Relaxed structures from a DFT study of SiH3(NMe2) adsorbed on fluorinated β-Ga2O3(010), with 2.9 terminal F and 8.7 bridging F per nm²

They can include metastable forms and reference structures, such as a clean host or a free molecule. Learned potentials proposed many of the starting structures, and made any amorphous part.

A slab (C2F32Ga48H9NO56Si), relaxed in r2SCAN+rVV10 with the first 48 atoms held:
149
Lattice="11.595 0 0 -2.9132 11.8541 0 0 0 31" pbc="T T F"
F 0.421 1.846 5.002
F 6.207 1.847 5.006
F 2.45 10.017 5.001
F 8.243 10.016 5
F 1.438 5.93 5.186
F 7.235 5.929 5.186
F 4.337 5.929 5.371
F 10.134 5.93 5.371
Ga 0.072 5.023 6.224
Ga 5.868 5.022 6.224
Ga 2.802 6.839 6.224
Ga 8.6 6.838 6.224
F 1.545 0.019 6.572
F 7.342 0.02 6.572
Ga 1.179 1.976 6.566
Ga 6.975 1.976 6.567
O 1.456 3.825 6.609
F 4.438 3.794 6.647
O 7.253 3.825 6.608
F 10.237 3.793 6.646
O 1.418 8.035 6.608
O 7.216 8.034 6.609
F -1.565 8.067 6.646
F 4.232 8.066 6.645
Ga 1.692 9.885 6.566
Ga 7.489 9.884 6.566
F 1.327 11.842 6.574
F 7.125 11.844 6.573
O 0.003 5.939 7.832
O 2.871 5.923 7.832
O 5.801 5.938 7.832
O 8.669 5.922 7.832
O 2.711 2.022 7.922
O 8.508 2.022 7.923
Ga 2.882 4.02 7.894
Ga 8.68 4.019 7.893
Ga -0.009 7.841 7.893
Ga 5.79 7.84 7.894
O 0.161 9.838 7.921
O 5.959 9.839 7.92
Ga 4.268 1.071 8.055
Ga 10.066 1.071 8.054
O 0.104 1.823 8.086
O 5.9 1.823 8.087
O 2.77 10.037 8.085
O 8.567 10.038 8.085
Ga -1.396 10.79 8.053
Ga 4.402 10.79 8.053
Ga -0.042 4.848 9.319
Ga 5.766 4.844 9.313
Ga 2.912 7.01 9.329
Ga 8.705 7.016 9.315
O 4.155 3.974 9.375
O 9.955 3.957 9.376
O -1.282 7.889 9.374
O 4.518 7.887 9.385
O 7.334 3.838 9.471
O 1.537 3.858 9.466
O 1.338 8.013 9.467
O 7.13 8.01 9.47
O 4.259 0.065 9.587
O 10.063 0.057 9.582
Ga 7.142 1.843 9.566
Ga 1.34 1.861 9.56
Ga 1.538 10.008 9.558
Ga 7.323 9.998 9.558
O -1.395 11.803 9.585
O 4.407 11.785 9.608
O 8.618 5.973 10.842
Ga 2.969 4.095 10.884
Ga 8.781 4.059 10.895
O 0.068 5.868 10.858
O 5.866 5.862 10.855
O 2.822 6.013 10.888
Ga -0.095 7.782 10.884
Ga 5.683 7.778 10.914
O 2.779 2.096 10.978
O 8.587 2.072 10.991
O 0.08 9.777 10.975
O 5.875 9.774 10.994
Ga 4.353 1.098 11.122
Ga 10.162 1.079 11.12
O 5.981 1.936 11.089
O 0.16 1.98 11.074
O 2.703 9.903 11.074
O 8.501 9.889 11.067
Ga -1.495 10.778 11.122
Ga 4.305 10.787 11.184
O 4.207 4.09 12.35
O 10.008 4.139 12.395
Ga 5.845 4.819 12.359
Ga 0.054 4.875 12.398
Ga 2.859 7.04 12.426
Ga 8.642 6.988 12.363
O -1.324 7.731 12.368
O 4.519 7.718 12.446
O 1.602 3.913 12.527
O 7.411 3.901 12.521
O 1.27 7.948 12.529
O 7.089 7.926 12.506
Ga 7.214 9.941 12.542
Ga 1.407 9.977 12.54
O 1.445 0.025 12.603
O 4.281 0.024 12.608
Ga 1.439 1.923 12.552
Ga 7.237 1.871 12.59
O 7.218 11.843 12.603
O 4.341 11.823 12.725
F 2.895 9.776 13.746
F -0.115 2.141 13.825
O 8.68 2.11 13.836
F 5.676 2.179 13.776
F 8.802 9.71 13.761
O -0.013 9.761 13.826
O 2.847 2.127 13.867
Ga 3.136 3.966 13.87
Ga 8.894 3.96 13.882
F 0.077 5.933 13.895
F 2.755 5.902 13.873
F 5.807 5.855 13.875
F 8.541 5.948 13.871
Ga -0.233 7.91 13.871
O 5.835 9.718 13.855
Ga 5.695 7.836 13.958
Ga 4.225 0.926 14.229
Ga 10.056 0.901 14.208
Ga -1.391 10.96 14.206
Ga 4.402 10.861 14.359
F 5.623 0.091 15.133
F 8.676 11.826 15.072
F 4.036 7.971 15.182
F 2.815 0.014 15.268
F 8.79 0.018 15.284
F 3.889 4.145 15.448
F 9.377 4.171 15.548
F -0.911 7.765 15.482
H 8.409 7.729 15.741
H 7.669 9.351 15.828
N 6.295 7.747 15.896
H 4.174 10.096 15.885
H 7.049 5.779 16.135
C 7.623 8.329 16.197
H 5.279 5.901 16.276
C 6.224 6.385 16.511
Si 4.876 8.769 16.535
H 7.783 8.34 17.278
H 5.723 9.728 17.305
H 3.997 8.134 17.533
H 6.333 6.478 17.595

A slab (C2F32Ga48H9NO56Si), relaxed in r2SCAN+rVV10 with the first 48 atoms held:
149
Lattice="11.595 0 0 -2.9132 11.8541 0 0 0 31" pbc="T T F"
F 0.421 1.846 5.002
F 6.207 1.847 5.006
F 2.45 10.017 5.001
F 8.243 10.016 5
F 1.438 5.93 5.186
F 7.235 5.929 5.186
F 4.337 5.929 5.371
F 10.134 5.93 5.371
Ga 0.072 5.023 6.224
Ga 5.868 5.022 6.224
Ga 2.802 6.839 6.224
Ga 8.6 6.838 6.224
F 1.545 0.019 6.572
F 7.342 0.02 6.572
Ga 1.179 1.976 6.566
Ga 6.975 1.976 6.567
O 1.456 3.825 6.609
F 4.438 3.794 6.647
O 7.253 3.825 6.608
F 10.237 3.793 6.646
O 1.418 8.035 6.608
O 7.216 8.034 6.609
F -1.565 8.067 6.646
F 4.232 8.066 6.645
Ga 1.692 9.885 6.566
Ga 7.489 9.884 6.566
F 1.327 11.842 6.574
F 7.125 11.844 6.573
O 0.003 5.939 7.832
O 2.871 5.923 7.832
O 5.801 5.938 7.832
O 8.669 5.922 7.832
O 2.711 2.022 7.922
O 8.508 2.022 7.923
Ga 2.882 4.02 7.894
Ga 8.68 4.019 7.893
Ga -0.009 7.841 7.893
Ga 5.79 7.84 7.894
O 0.161 9.838 7.921
O 5.959 9.839 7.92
Ga 4.268 1.071 8.055
Ga 10.066 1.071 8.054
O 0.104 1.823 8.086
O 5.9 1.823 8.087
O 2.77 10.037 8.085
O 8.567 10.038 8.085
Ga -1.396 10.79 8.053
Ga 4.402 10.79 8.053
Ga -0.037 4.85 9.32
Ga 5.764 4.841 9.314
Ga 2.907 7.02 9.313
Ga 8.716 7.009 9.322
O 4.158 3.964 9.368
O 9.957 3.964 9.372
O -1.28 7.9 9.376
O 4.516 7.895 9.374
O 1.54 3.848 9.468
O 7.33 3.835 9.474
O 1.343 8.032 9.474
O 7.137 8.003 9.461
O 4.265 0.089 9.627
O 10.067 0.054 9.583
Ga 7.126 1.849 9.574
Ga 1.343 1.86 9.563
Ga 1.529 10.03 9.573
Ga 7.328 9.998 9.551
O -1.393 11.808 9.576
O 4.414 11.796 9.585
O 0.061 5.889 10.848
Ga 2.982 4.08 10.875
Ga 8.783 4.055 10.89
O 5.865 5.855 10.857
O 2.814 5.999 10.853
O 8.613 5.969 10.851
Ga -0.099 7.812 10.895
Ga 5.701 7.767 10.881
O 2.789 2.08 11.014
O 8.589 2.076 10.983
O 0.088 9.804 10.992
O 5.888 9.763 10.976
Ga 10.161 1.077 11.121
O 5.972 1.926 11.113
O 0.165 1.973 11.076
O 8.514 9.878 11.059
O 2.68 9.963 11.106
Ga -1.49 10.786 11.109
Ga 4.32 10.776 11.125
Ga 4.356 1.062 11.23
O 4.223 4.1 12.349
O 10.018 4.113 12.374
Ga 5.861 4.835 12.384
Ga 0.044 4.885 12.378
Ga 2.811 7.044 12.365
Ga 8.628 6.972 12.386
O -1.344 7.736 12.369
O 4.465 7.739 12.358
O 1.603 3.941 12.492
O 7.415 3.891 12.537
O 7.067 7.913 12.494
O 1.251 7.969 12.512
Ga 7.244 9.924 12.525
O 1.447 0.016 12.596
Ga 1.438 1.923 12.56
Ga 7.242 1.873 12.588
Ga 1.443 10.014 12.624
O 4.41 11.828 12.626
O 7.236 11.83 12.599
O 4.32 0.076 12.821
O 8.68 2.088 13.847
F -0.11 2.159 13.81
Ga 3.096 4.024 13.827
F 2.743 5.962 13.848
O -0.006 9.745 13.842
F 3.011 9.676 13.762
F 8.773 9.662 13.792
F 5.726 2.112 13.851
O 2.781 2.192 13.918
Ga 8.931 3.94 13.882
F 0.081 5.932 13.882
F 5.908 5.915 13.872
F 8.593 5.913 13.881
Ga -0.253 7.9 13.875
Ga 5.557 7.851 13.867
O 5.887 9.686 13.853
Ga 10.084 0.9 14.205
Ga -1.439 10.907 14.175
Ga 4.547 10.874 14.216
Ga 4.171 1.067 14.468
F 8.652 11.833 15.051
F 3.298 11.686 15.214
F 3.973 4.281 15.331
F -0.287 11.825 15.281
F 5.952 11.81 15.276
F 4.806 7.744 15.443
F 9.573 4.084 15.501
F -0.936 7.757 15.478
H 6.604 1.753 16.286
H 5.527 3.176 16.325
H 1.523 10.387 16.415
N 4.52 1.313 16.457
C 5.715 2.186 16.731
H 3.192 2.958 16.669
H 2.448 1.369 16.988
C 3.337 1.978 17.111
Si 1.864 11.526 17.278
H 5.849 2.263 17.813
H 3.242 11.491 17.797
H 3.55 2.095 18.174
H 0.922 11.572 18.421

A slab (C2F32Ga48H9NO56Si), relaxed in r2SCAN+rVV10 with the first 48 atoms held:
149
Lattice="11.595 0 0 -2.9132 11.8541 0 0 0 31" pbc="T T F"
F 0.421 1.846 5.002
F 6.207 1.847 5.006
F 2.45 10.017 5.001
F 8.243 10.016 5
F 1.438 5.93 5.186
F 7.235 5.929 5.186
F 4.337 5.929 5.371
F 10.134 5.93 5.371
Ga 0.072 5.023 6.224
Ga 5.868 5.022 6.224
Ga 2.802 6.839 6.224
Ga 8.6 6.838 6.224
F 1.545 0.019 6.572
F 7.342 0.02 6.572
Ga 1.179 1.976 6.566
Ga 6.975 1.976 6.567
O 1.456 3.825 6.609
F 4.438 3.794 6.647
O 7.253 3.825 6.608
F 10.237 3.793 6.646
O 1.418 8.035 6.608
O 7.216 8.034 6.609
F -1.565 8.067 6.646
F 4.232 8.066 6.645
Ga 1.692 9.885 6.566
Ga 7.489 9.884 6.566
F 1.327 11.842 6.574
F 7.125 11.844 6.573
O 0.003 5.939 7.832
O 2.871 5.923 7.832
O 5.801 5.938 7.832
O 8.669 5.922 7.832
O 2.711 2.022 7.922
O 8.508 2.022 7.923
Ga 2.882 4.02 7.894
Ga 8.68 4.019 7.893
Ga -0.009 7.841 7.893
Ga 5.79 7.84 7.894
O 0.161 9.838 7.921
O 5.959 9.839 7.92
Ga 4.268 1.071 8.055
Ga 10.066 1.071 8.054
O 0.104 1.823 8.086
O 5.9 1.823 8.087
O 2.77 10.037 8.085
O 8.567 10.038 8.085
Ga -1.396 10.79 8.053
Ga 4.402 10.79 8.053
Ga -0.036 4.848 9.324
Ga 5.762 4.838 9.306
Ga 2.92 7.014 9.318
Ga 8.704 7.014 9.313
O 4.154 3.967 9.373
O 9.952 3.973 9.392
O -1.28 7.885 9.376
O 4.514 7.91 9.371
O 1.533 3.845 9.464
O 7.339 3.849 9.474
O 1.337 8 9.466
O 7.141 8.028 9.468
O 4.271 0.056 9.586
O 10.062 0.085 9.619
Ga 1.332 1.849 9.565
Ga 7.145 1.863 9.561
Ga 1.533 10 9.559
Ga 7.329 10.027 9.569
O -1.383 11.794 9.585
O 4.404 11.806 9.58
O 5.854 5.896 10.821
Ga 2.961 4.07 10.881
Ga 8.791 4.08 10.919
O 0.045 5.837 10.889
O 2.805 5.986 10.852
O 8.61 5.996 10.857
Ga -0.089 7.762 10.88
Ga 5.695 7.814 10.887
O 2.79 2.081 10.975
O 8.594 2.092 11.002
O 0.1 9.762 10.98
O 5.886 9.797 10.988
Ga 4.362 1.082 11.124
O 0.169 1.96 11.082
O 5.966 1.969 11.075
O 2.715 9.874 11.07
O 8.49 9.937 11.091
Ga -1.472 10.766 11.124
Ga 4.307 10.778 11.115
Ga 10.163 1.072 11.209
Ga 5.817 4.889 12.336
Ga 8.625 7.068 12.345
O -1.318 7.762 12.347
O 4.205 4.122 12.351
Ga 0.021 4.806 12.42
Ga 2.824 6.971 12.396
O 4.455 7.723 12.374
Ga 7.247 1.9 12.546
O 1.617 3.916 12.521
O 7.363 3.944 12.5
O 9.947 4.138 12.495
O 1.275 7.928 12.529
O 7.051 7.967 12.502
O 7.251 0.006 12.601
Ga 1.454 1.884 12.563
Ga 1.446 9.938 12.55
Ga 7.249 10.007 12.608
O -1.39 11.837 12.609
O 1.443 11.839 12.606
O 10.139 0.056 12.766
F 8.813 9.644 13.743
O 2.895 2.101 13.829
F -0.03 2.153 13.751
F 5.695 2.163 13.806
O 8.618 2.152 13.849
F 5.937 5.936 13.837
F 8.678 6.012 13.843
F 2.996 9.703 13.813
O 5.801 9.751 13.839
Ga 3.139 3.941 13.869
Ga 8.687 4.003 13.929
F 0.098 5.913 13.898
F 2.799 5.91 13.896
Ga -0.244 7.883 13.861
Ga 5.557 7.918 13.863
O 0.051 9.719 13.865
Ga 4.282 0.906 14.213
Ga -1.314 10.92 14.229
Ga 4.405 10.952 14.212
Ga 10.062 1.014 14.423
F 5.78 0.014 15.07
F -2.669 11.706 15.129
F 0.105 11.836 15.267
F 5.611 11.837 15.293
F 3.913 4.088 15.437
F -0.974 7.696 15.45
F 4.931 7.697 15.485
H 7.655 7.004 15.808
N 8.387 4.369 15.885
F 10.35 1.727 16.015
H 10.118 5.61 16.036
H 6.856 2.904 16.09
H 10.444 3.838 16.145
H 5.918 5.263 16.249
C 9.771 4.651 16.421
H 8.499 2.323 16.482
Si 7.29 5.736 16.462
C 7.807 3.154 16.558
H 9.725 4.695 17.511
H 7.643 3.386 17.615
H 7.631 5.804 17.901

A slab (C2F32Ga48H9NO56Si), relaxed in r2SCAN+rVV10 with the first 48 atoms held:
149
Lattice="11.595 0 0 -2.9132 11.8541 0 0 0 31" pbc="T T F"
F 0.421 1.846 5.002
F 6.207 1.847 5.006
F 2.45 10.017 5.001
F 8.243 10.016 5
F 1.438 5.93 5.186
F 7.235 5.929 5.186
F 4.337 5.929 5.371
F 10.134 5.93 5.371
Ga 0.072 5.023 6.224
Ga 5.868 5.022 6.224
Ga 2.802 6.839 6.224
Ga 8.6 6.838 6.224
F 1.545 0.019 6.572
F 7.342 0.02 6.572
Ga 1.179 1.976 6.566
Ga 6.975 1.976 6.567
O 1.456 3.825 6.609
F 4.438 3.794 6.647
O 7.253 3.825 6.608
F 10.237 3.793 6.646
O 1.418 8.035 6.608
O 7.216 8.034 6.609
F -1.565 8.067 6.646
F 4.232 8.066 6.645
Ga 1.692 9.885 6.566
Ga 7.489 9.884 6.566
F 1.327 11.842 6.574
F 7.125 11.844 6.573
O 0.003 5.939 7.832
O 2.871 5.923 7.832
O 5.801 5.938 7.832
O 8.669 5.922 7.832
O 2.711 2.022 7.922
O 8.508 2.022 7.923
Ga 2.882 4.02 7.894
Ga 8.68 4.019 7.893
Ga -0.009 7.841 7.893
Ga 5.79 7.84 7.894
O 0.161 9.838 7.921
O 5.959 9.839 7.92
Ga 4.268 1.071 8.055
Ga 10.066 1.071 8.054
O 0.104 1.823 8.086
O 5.9 1.823 8.087
O 2.77 10.037 8.085
O 8.567 10.038 8.085
Ga -1.396 10.79 8.053
Ga 4.402 10.79 8.053
Ga 5.765 4.843 9.314
Ga -0.034 4.85 9.321
Ga 2.905 7.018 9.315
Ga 8.715 7.01 9.322
O 4.159 3.968 9.37
O 9.958 3.968 9.373
O -1.28 7.899 9.377
O 4.514 7.893 9.374
O 1.54 3.849 9.469
O 7.333 3.839 9.472
O 1.341 8.029 9.473
O 7.136 8.003 9.463
O 4.268 0.086 9.625
O 10.066 0.055 9.584
Ga 1.345 1.858 9.561
Ga 7.125 1.853 9.572
Ga 1.529 10.027 9.572
Ga 7.328 9.998 9.553
O -1.394 11.803 9.579
O 4.414 11.799 9.581
Ga 2.987 4.078 10.879
Ga 8.784 4.063 10.89
O 0.061 5.886 10.852
O 5.867 5.858 10.857
O 2.811 5.996 10.855
O 8.614 5.977 10.856
Ga -0.099 7.807 10.896
Ga 5.697 7.769 10.882
O 2.792 2.082 10.996
O 8.59 2.081 10.981
O 0.088 9.798 10.995
O 5.886 9.762 10.976
Ga 10.161 1.079 11.123
O 5.967 1.942 11.104
O 0.169 1.966 11.076
O 2.686 9.944 11.1
O 8.508 9.875 11.065
Ga -1.493 10.776 11.111
Ga 4.317 10.773 11.115
Ga 4.356 1.063 11.229
O 4.218 4.12 12.366
O 10.02 4.114 12.375
Ga 5.861 4.842 12.384
Ga 0.047 4.883 12.383
Ga 2.813 7.035 12.372
Ga 8.627 6.981 12.391
O -1.343 7.743 12.372
O 4.467 7.731 12.363
O 1.6 3.929 12.504
O 7.42 3.903 12.531
O 7.064 7.919 12.512
O 1.252 7.966 12.518
Ga 7.235 9.929 12.534
O 1.444 0.003 12.6
Ga 1.449 1.906 12.553
Ga 7.244 1.886 12.573
Ga 1.44 10.005 12.615
O 4.404 11.841 12.602
O 7.229 11.832 12.603
O 4.337 0.057 12.8
F -0.102 2.143 13.81
O 2.851 2.147 13.838
O 8.68 2.094 13.841
F 5.733 2.151 13.831
Ga 3.076 3.995 13.831
F 3.016 9.653 13.762
O 5.855 9.706 13.848
F 8.774 9.676 13.801
Ga 8.932 3.946 13.881
F 0.087 5.935 13.883
F 5.892 5.904 13.886
F 8.591 5.916 13.883
F 2.766 5.953 13.853
Ga -0.253 7.904 13.88
Ga 5.554 7.863 13.873
O 0.001 9.751 13.858
Ga 10.068 0.897 14.21
Ga -1.429 10.919 14.191
Ga 4.494 10.895 14.194
Ga 4.242 1.029 14.473
F 3.141 11.741 15.081
F 8.625 11.832 15.065
F -0.275 11.847 15.301
F 5.869 11.826 15.265
F 9.564 4.084 15.505
F 3.729 4.212 15.458
F 4.844 7.734 15.464
F -0.95 7.753 15.476
H 1.863 2.678 16.125
H 5.483 3.358 16.156
H 6.501 1.906 16.346
N 4.421 1.528 16.465
C 5.607 2.424 16.689
Si 2.859 2.282 17.126
H 1.018 11.401 17.13
H 2.748 11.809 17.183
C 4.656 0.325 17.346
H 5.697 2.63 17.757
H 2.269 1.201 17.943
H 3.3 3.378 18.009
H 4.556 0.628 18.391

A slab (C2F32Ga48H9NO56Si), relaxed in r2SCAN+rVV10 with the first 48 atoms held:
149
Lattice="11.595 0 0 -2.9132 11.8541 0 0 0 31" pbc="T T F"
F 0.421 1.846 5.002
F 6.207 1.847 5.006
F 2.45 10.017 5.001
F 8.243 10.016 5
F 1.438 5.93 5.186
F 7.235 5.929 5.186
F 4.337 5.929 5.371
F 10.134 5.93 5.371
Ga 0.072 5.023 6.224
Ga 5.868 5.022 6.224
Ga 2.802 6.839 6.224
Ga 8.6 6.838 6.224
F 1.545 0.019 6.572
F 7.342 0.02 6.572
Ga 1.179 1.976 6.566
Ga 6.975 1.976 6.567
O 1.456 3.825 6.609
F 4.438 3.794 6.647
O 7.253 3.825 6.608
F 10.237 3.793 6.646
O 1.418 8.035 6.608
O 7.216 8.034 6.609
F -1.565 8.067 6.646
F 4.232 8.066 6.645
Ga 1.692 9.885 6.566
Ga 7.489 9.884 6.566
F 1.327 11.842 6.574
F 7.125 11.844 6.573
O 0.003 5.939 7.832
O 2.871 5.923 7.832
O 5.801 5.938 7.832
O 8.669 5.922 7.832
O 2.711 2.022 7.922
O 8.508 2.022 7.923
Ga 2.882 4.02 7.894
Ga 8.68 4.019 7.893
Ga -0.009 7.841 7.893
Ga 5.79 7.84 7.894
O 0.161 9.838 7.921
O 5.959 9.839 7.92
Ga 4.268 1.071 8.055
Ga 10.066 1.071 8.054
O 0.104 1.823 8.086
O 5.9 1.823 8.087
O 2.77 10.037 8.085
O 8.567 10.038 8.085
Ga -1.396 10.79 8.053
Ga 4.402 10.79 8.053
Ga -0.038 4.85 9.322
Ga 5.764 4.853 9.322
Ga 2.909 7.012 9.323
Ga 8.703 7.013 9.32
O 4.159 3.972 9.372
O 9.954 3.967 9.377
O -1.284 7.887 9.375
O 4.515 7.888 9.385
O 7.332 3.846 9.472
O 1.54 3.855 9.465
O 1.337 8.012 9.47
O 7.129 8.01 9.471
O 4.261 0.059 9.586
O 10.062 0.058 9.582
Ga 7.14 1.847 9.565
Ga 1.345 1.858 9.554
Ga 1.542 10.003 9.565
Ga 7.321 9.999 9.554
O -1.394 11.8 9.585
O 4.405 11.787 9.607
Ga 2.979 4.082 10.88
Ga 8.777 4.072 10.894
O 0.071 5.87 10.863
O 5.852 5.876 10.865
O 2.822 6 10.873
O 8.603 5.985 10.857
Ga -0.109 7.782 10.892
Ga 5.678 7.789 10.913
O 2.786 2.085 10.972
O 8.585 2.084 10.984
O 0.084 9.77 10.981
O 5.876 9.775 10.977
Ga 4.359 1.083 11.126
Ga 10.159 1.092 11.112
O 5.975 1.941 11.084
O 0.166 1.976 11.066
O 2.708 9.9 11.084
O 8.504 9.886 11.067
Ga -1.488 10.771 11.12
Ga 4.31 10.792 11.184
O 4.222 4.085 12.348
O 10.013 4.137 12.382
Ga 5.848 4.846 12.382
Ga 0.058 4.87 12.401
Ga 2.819 7.009 12.41
Ga 8.618 6.991 12.39
O -1.344 7.733 12.371
O 4.462 7.739 12.443
Ga 1.441 1.905 12.537
O 1.606 3.903 12.514
O 7.41 3.913 12.523
O 1.254 7.941 12.533
O 7.06 7.936 12.531
Ga 7.234 9.962 12.534
O 1.449 0.006 12.607
O 4.299 0.001 12.612
O 10.147 0.012 12.599
Ga 7.233 1.896 12.582
Ga 1.421 9.954 12.559
O 4.334 11.851 12.71
O 2.848 2.096 13.837
O 8.676 2.119 13.834
F -0.101 2.165 13.812
F 5.666 2.185 13.775
F 2.792 5.86 13.846
O -0.006 9.747 13.844
F 2.942 9.739 13.773
F 8.775 9.715 13.803
O 5.817 9.777 13.775
Ga 3.132 3.929 13.852
Ga 8.918 3.965 13.882
F 0.097 5.94 13.896
F 5.84 5.912 13.877
F 8.544 5.931 13.888
Ga -0.266 7.901 13.891
Ga 5.594 7.927 13.923
Ga 4.236 0.915 14.225
Ga 10.082 0.933 14.2
Ga -1.385 10.949 14.219
Ga 4.428 10.928 14.352
F 0.033 0.006 15.069
F 5.674 0.1 15.109
F 2.852 0.004 15.268
F 8.849 0.044 15.296
F -1.081 7.765 15.435
F 3.838 4.053 15.456
F 9.56 4.13 15.499
F 2.852 7.646 15.66
H 4.346 10.137 15.848
N 5.353 7.922 15.864
H 4.547 5.954 16.06
H 6.566 9.67 16.08
H 7.449 8.133 16.215
H 6.294 6.075 16.34
C 5.332 6.568 16.485
C 6.514 8.65 16.453
Si 3.623 8.812 16.475
H 2.419 9.668 16.658
H 6.401 8.666 17.539
H 5.166 6.683 17.559
H 4.097 8.581 17.864
